Relaxed structures from a DFT study of ClF3 adsorbed on bare α-Al2O3(0001)

They can include metastable forms and reference structures, such as a clean host or a free molecule. Learned potentials proposed many of the starting structures, and made any amorphous part.

A slab (Al56ClF3O84), relaxed in r2SCAN+rVV10 with the first 35 atoms held:
144
Lattice="12.5758 0 0 -6.2879 10.891 0 0 0 28" pbc="T T F"
Al 0.001 0 5
Al 8.085 1.556 5
Al 3.594 3.112 5
Al -0.897 4.668 5
Al 7.187 6.224 5
Al 2.696 7.78 5
Al -1.796 9.335 5
O 11.002 0.59 5.137
O 1.299 1.069 5.137
O 3.871 1.453 5.137
O 6.511 2.146 5.137
O 9.383 2.625 5.137
O -0.621 3.009 5.137
O 2.019 3.702 5.137
O 4.892 4.181 5.137
O 7.464 4.565 5.137
O -2.472 5.258 5.137
O 0.401 5.737 5.137
O 2.972 6.121 5.137
O 5.612 6.814 5.137
O -4.091 7.293 5.137
O -1.519 7.677 5.137
O 1.121 8.369 5.137
O 3.994 8.848 5.137
O 6.565 9.233 5.137
O -3.37 9.925 5.137
O -0.498 10.404 5.137
O 2.074 10.789 5.137
Al 5.391 1.038 6.002
Al 0.899 2.594 6.002
Al 8.984 4.149 6.002
Al 4.492 5.705 6.002
Al 0.001 7.261 6.002
Al -4.49 8.817 6.002
Al 3.594 10.373 6.002
Al 2.695 0.521 6.285
Al 10.782 2.074 6.284
Al 6.288 3.631 6.284
Al 1.798 5.185 6.284
Al -2.695 6.743 6.283
Al 5.391 8.299 6.284
Al 0.899 9.855 6.284
O 4.277 0.063 7.282
O 6.791 0.561 7.281
O 9.591 0.936 7.284
O -0.216 1.618 7.278
O 2.302 2.117 7.278
O 5.102 2.492 7.283
O 7.87 3.174 7.285
O 10.38 3.674 7.277
O 0.612 4.049 7.278
O 3.383 4.734 7.278
O 5.897 5.229 7.283
O 8.696 5.601 7.283
O -1.114 6.284 7.283
O 1.403 6.787 7.284
O 4.206 7.158 7.283
O 6.973 7.839 7.282
O -3.085 8.338 7.285
O -0.288 8.712 7.285
O 2.478 9.397 7.285
O 4.995 9.896 7.281
O -4.777 10.263 7.277
Al 0.006 0.002 8.174
Al 8.082 1.556 8.179
Al 3.589 3.115 8.177
Al -0.897 4.66 8.168
Al 7.189 6.225 8.179
Al 2.699 7.78 8.18
Al -1.796 9.34 8.18
Al 5.385 1.042 8.584
Al 0.901 2.59 8.608
Al 8.983 4.148 8.577
Al 4.495 5.704 8.58
Al 0.001 7.259 8.571
Al -4.49 8.818 8.584
Al 3.596 10.375 8.583
O 8.374 0.107 9.481
O 11.173 0.476 9.476
O 1.115 0.955 9.454
O 3.879 1.662 9.48
O 6.683 2.033 9.478
O 9.204 2.543 9.495
O -0.626 3.226 9.455
O 2.208 3.598 9.455
O 4.709 4.095 9.485
O 7.481 4.769 9.485
O -2.307 5.139 9.49
O 0.216 5.65 9.478
O 2.987 6.327 9.482
O 5.785 6.699 9.483
O 8.302 7.199 9.481
O -1.496 7.875 9.495
O 1.284 8.25 9.492
O 3.805 8.755 9.48
O 6.578 9.434 9.479
O -3.196 9.809 9.483
O -0.685 10.314 9.477
Al 2.678 0.537 10.483
Al 10.806 2.072 10.483
Al 6.28 3.628 10.479
Al 1.8 5.167 10.465
Al -2.694 6.739 10.484
Al 5.393 8.304 10.478
Al 0.897 9.864 10.479
Al -0.883 4.649 10.74
Al 0.009 0.015 10.754
Al 8.089 1.558 10.762
Al 3.568 3.104 10.764
Al 7.189 6.226 10.762
Al 2.696 7.776 10.765
Al -1.804 9.349 10.762
O 6.963 0.455 11.625
O 9.611 1.144 11.627
O -0.379 1.537 11.597
O 2.441 2.01 11.614
O 5.101 2.7 11.624
O 7.68 3.078 11.624
O 0.638 4.21 11.579
O 3.19 4.636 11.631
O 6.072 5.114 11.625
O 8.71 5.809 11.626
O -1.285 6.172 11.627
O 1.57 6.66 11.623
Al -0.004 7.276 11.644
O 4.217 7.365 11.625
O 6.788 7.748 11.626
O -2.912 8.226 11.627
O -0.281 8.938 11.622
O 2.297 9.306 11.623
O 5.174 9.788 11.619
O -4.769 10.476 11.628
O -2.204 10.869 11.627
O -1.999 3.564 11.653
Al 8.986 4.145 11.68
Al 4.496 5.703 11.718
Al 3.598 10.375 11.749
Al 5.386 1.043 11.758
Al -4.489 8.818 11.751
Al 0.894 2.574 12.074
F 0.707 2.828 13.875
F 1.592 5.053 14.183
Cl 0.059 4.622 14.251
F -0.408 6.164 14.607

A slab (Al56ClF3O84), relaxed in r2SCAN+rVV10 with the first 35 atoms held:
144
Lattice="12.5758 0 0 -6.2879 10.891 0 0 0 28" pbc="T T F"
Al 0.001 0 5
Al 8.085 1.556 5
Al 3.594 3.112 5
Al -0.897 4.668 5
Al 7.187 6.224 5
Al 2.696 7.78 5
Al -1.796 9.335 5
O 11.002 0.59 5.137
O 1.299 1.069 5.137
O 3.871 1.453 5.137
O 6.511 2.146 5.137
O 9.383 2.625 5.137
O -0.621 3.009 5.137
O 2.019 3.702 5.137
O 4.892 4.181 5.137
O 7.464 4.565 5.137
O -2.472 5.258 5.137
O 0.401 5.737 5.137
O 2.972 6.121 5.137
O 5.612 6.814 5.137
O -4.091 7.293 5.137
O -1.519 7.677 5.137
O 1.121 8.369 5.137
O 3.994 8.848 5.137
O 6.565 9.233 5.137
O -3.37 9.925 5.137
O -0.498 10.404 5.137
O 2.074 10.789 5.137
Al 5.391 1.038 6.002
Al 0.899 2.594 6.002
Al 8.984 4.149 6.002
Al 4.492 5.705 6.002
Al 0.001 7.261 6.002
Al -4.49 8.817 6.002
Al 3.594 10.373 6.002
Al 2.696 0.519 6.279
Al 10.778 2.076 6.287
Al 6.291 3.629 6.283
Al 1.795 5.186 6.284
Al -2.695 6.741 6.284
Al 5.39 8.298 6.285
Al 0.9 9.856 6.287
O 4.282 0.062 7.266
O 6.796 0.561 7.283
O 9.591 0.933 7.288
O -0.224 1.621 7.274
O 2.293 2.119 7.265
O 5.109 2.495 7.267
O 7.874 3.176 7.28
O 10.383 3.674 7.28
O 0.609 4.049 7.284
O 3.378 4.732 7.277
O 5.893 5.23 7.28
O 8.696 5.598 7.277
O -1.11 6.283 7.285
O 1.404 6.783 7.29
O 4.201 7.158 7.287
O 6.967 7.841 7.279
O -3.087 8.333 7.272
O -0.282 8.708 7.278
O 2.478 9.398 7.289
O 4.989 9.897 7.281
O -4.779 10.263 7.267
Al 3.596 3.105 8.144
Al 12.574 0.001 8.164
Al 8.085 1.565 8.187
Al -0.906 4.665 8.182
Al 7.19 6.218 8.172
Al 2.695 7.783 8.182
Al -1.791 9.336 8.159
Al 5.402 1.039 8.605
Al 0.884 2.589 8.603
Al 8.984 4.146 8.594
Al 4.494 5.708 8.588
Al 0.001 7.259 8.592
Al -4.493 8.811 8.603
Al 3.587 10.381 8.597
O 1.101 0.946 9.419
O 3.867 1.673 9.413
O 2.199 3.604 9.444
O 8.297 7.18 9.443
O 6.562 9.45 9.449
O -3.176 9.819 9.417
O 8.363 0.105 9.499
O 11.169 0.486 9.488
O 6.702 2.042 9.459
O 9.202 2.534 9.493
O -0.624 3.227 9.467
O 4.711 4.088 9.467
O 7.472 4.77 9.482
O -2.3 5.15 9.485
O 0.22 5.64 9.499
O 2.985 6.323 9.497
O 5.786 6.707 9.48
O -1.509 7.882 9.475
O 1.291 8.255 9.498
O 3.809 8.756 9.491
O -0.679 10.295 9.457
Al 2.688 0.508 10.387
Al 10.792 2.077 10.498
Al 6.286 3.615 10.473
Al 1.786 5.162 10.511
Al -2.709 6.764 10.47
Al 5.418 8.312 10.488
Al 0.873 9.881 10.505
Al 3.609 3.096 10.715
Al -1.816 9.361 10.743
Al 0.015 0.021 10.755
Al 8.058 1.554 10.779
Al -0.893 4.656 10.772
Al 7.192 6.242 10.758
Al 2.695 7.785 10.769
O 2.374 2.013 11.439
O 4.098 0.033 11.546
O -4.732 10.412 11.538
O 6.906 0.472 11.642
O 9.596 1.142 11.639
O -0.362 1.544 11.629
O 5.107 2.657 11.577
O 7.676 3.088 11.637
O -2.022 3.563 11.642
O 0.619 4.204 11.634
O 3.198 4.608 11.626
O 6.064 5.121 11.623
O 8.709 5.817 11.621
O -1.302 6.206 11.627
O 1.571 6.668 11.643
O 4.228 7.361 11.632
O 6.842 7.795 11.577
O -2.98 8.271 11.561
O -0.305 8.931 11.636
O 2.29 9.312 11.64
O 5.177 9.796 11.623
Al 8.977 4.156 11.786
Al 4.486 5.695 11.791
Al -0.004 7.274 11.79
Al 3.598 10.377 11.799
Al 5.363 1.052 12.165
Al 0.905 2.582 12.175
Al -4.488 8.822 12.296
F 5.031 1.135 13.949
F 1.379 2.419 13.903
F -4.485 8.865 13.951
Cl 3.219 1.761 14.079

A slab (Al56ClF3O84, net moment 2 μB), relaxed in r2SCAN+rVV10 with the first 35 atoms held:
144
Lattice="12.5758 0 0 -6.2879 10.891 0 0 0 28" pbc="T T F"
Al 0.001 0 5
Al 8.085 1.556 5
Al 3.594 3.112 5
Al -0.897 4.668 5
Al 7.187 6.224 5
Al 2.696 7.78 5
Al -1.796 9.335 5
O 11.002 0.59 5.137
O 1.299 1.069 5.137
O 3.871 1.453 5.137
O 6.511 2.146 5.137
O 9.383 2.625 5.137
O -0.621 3.009 5.137
O 2.019 3.702 5.137
O 4.892 4.181 5.137
O 7.464 4.565 5.137
O -2.472 5.258 5.137
O 0.401 5.737 5.137
O 2.972 6.121 5.137
O 5.612 6.814 5.137
O -4.091 7.293 5.137
O -1.519 7.677 5.137
O 1.121 8.369 5.137
O 3.994 8.848 5.137
O 6.565 9.233 5.137
O -3.37 9.925 5.137
O -0.498 10.404 5.137
O 2.074 10.789 5.137
Al 5.391 1.038 6.002
Al 0.899 2.594 6.002
Al 8.984 4.149 6.002
Al 4.492 5.705 6.002
Al 0.001 7.261 6.002
Al -4.49 8.817 6.002
Al 3.594 10.373 6.002
Al 2.698 0.517 6.279
Al 10.777 2.076 6.285
Al 6.293 3.626 6.28
Al 1.794 5.187 6.286
Al -2.692 6.744 6.286
Al 5.389 8.301 6.281
Al 0.899 9.857 6.287
O 4.285 0.062 7.266
O 6.8 0.565 7.281
O 9.591 0.938 7.285
O -0.226 1.622 7.273
O 2.294 2.119 7.268
O 5.117 2.494 7.263
O 7.877 3.185 7.28
O 10.383 3.683 7.282
O 0.615 4.048 7.295
O 3.369 4.719 7.295
O 5.884 5.225 7.275
O 8.692 5.614 7.291
O -1.109 6.283 7.289
O 1.405 6.779 7.29
O 4.197 7.151 7.287
O 6.968 7.84 7.277
O -3.09 8.33 7.284
O -0.281 8.705 7.279
O 2.476 9.399 7.285
O 4.986 9.898 7.273
O -4.78 10.266 7.261
Al 3.612 3.08 8.136
Al 8.088 1.571 8.187
Al -0.902 4.672 8.193
Al 7.167 6.22 8.154
Al 2.687 7.785 8.18
Al -1.783 9.337 8.17
Al 6.281 10.89 8.161
Al 5.415 1.029 8.608
Al 0.864 2.579 8.597
Al 8.994 4.153 8.598
Al 4.483 5.703 8.586
Al 0.001 7.261 8.602
Al -4.489 8.844 8.589
Al 3.584 10.389 8.588
O 1.109 0.951 9.412
O 3.878 1.684 9.412
O 6.562 9.457 9.424
O -3.171 9.825 9.417
O 8.37 0.11 9.492
O 11.171 0.482 9.482
O 6.708 2.047 9.46
O 9.207 2.54 9.491
O -0.628 3.233 9.468
O 2.182 3.58 9.489
O 4.72 4.092 9.47
O 7.473 4.777 9.476
O -2.302 5.165 9.499
O 0.229 5.643 9.508
O 2.989 6.316 9.509
O 5.794 6.7 9.464
O 8.286 7.213 9.485
O -1.507 7.883 9.488
O 1.3 8.254 9.498
O 3.81 8.754 9.466
O -0.669 10.293 9.455
Al 2.702 0.498 10.364
Al 5.409 8.334 10.39
Al 10.799 2.079 10.492
Al 6.305 3.603 10.481
Al 1.784 5.179 10.548
Al -2.679 6.782 10.534
Al 0.885 9.883 10.5
Al 0.042 0.022 10.749
Al 3.668 3.123 10.71
Al 7.206 6.186 10.735
Al 8.075 1.551 10.78
Al -0.883 4.663 10.78
Al 2.713 7.791 10.766
Al -1.809 9.38 10.752
O 2.363 2.073 11.39
O 4.096 0.057 11.541
O 6.929 7.836 11.466
O 6.925 0.473 11.64
O 9.613 1.141 11.635
O -0.364 1.544 11.61
O 5.127 2.671 11.592
O 7.696 3.092 11.634
O 3.214 4.616 11.629
O 6.078 5.133 11.632
O 8.713 5.814 11.63
O -1.279 6.207 11.647
O 4.285 7.377 11.606
O -2.949 8.286 11.6
O -0.289 8.941 11.638
O 2.319 9.317 11.629
O 5.207 9.776 11.599
O -4.715 10.481 11.556
O -2.005 3.564 11.65
O 0.625 4.224 11.653
O 1.596 6.687 11.662
Al 8.998 4.154 11.8
Al 4.498 5.707 11.773
Al 0.014 7.286 11.797
Al 3.631 10.378 11.785
Al 5.378 1.05 12.127
Al 0.861 2.602 12.178
Al -4.423 8.917 12.285
F 4.997 1.142 13.924
F 1.349 2.403 13.877
F -4.62 8.824 13.924
Cl 3.216 1.746 14.026
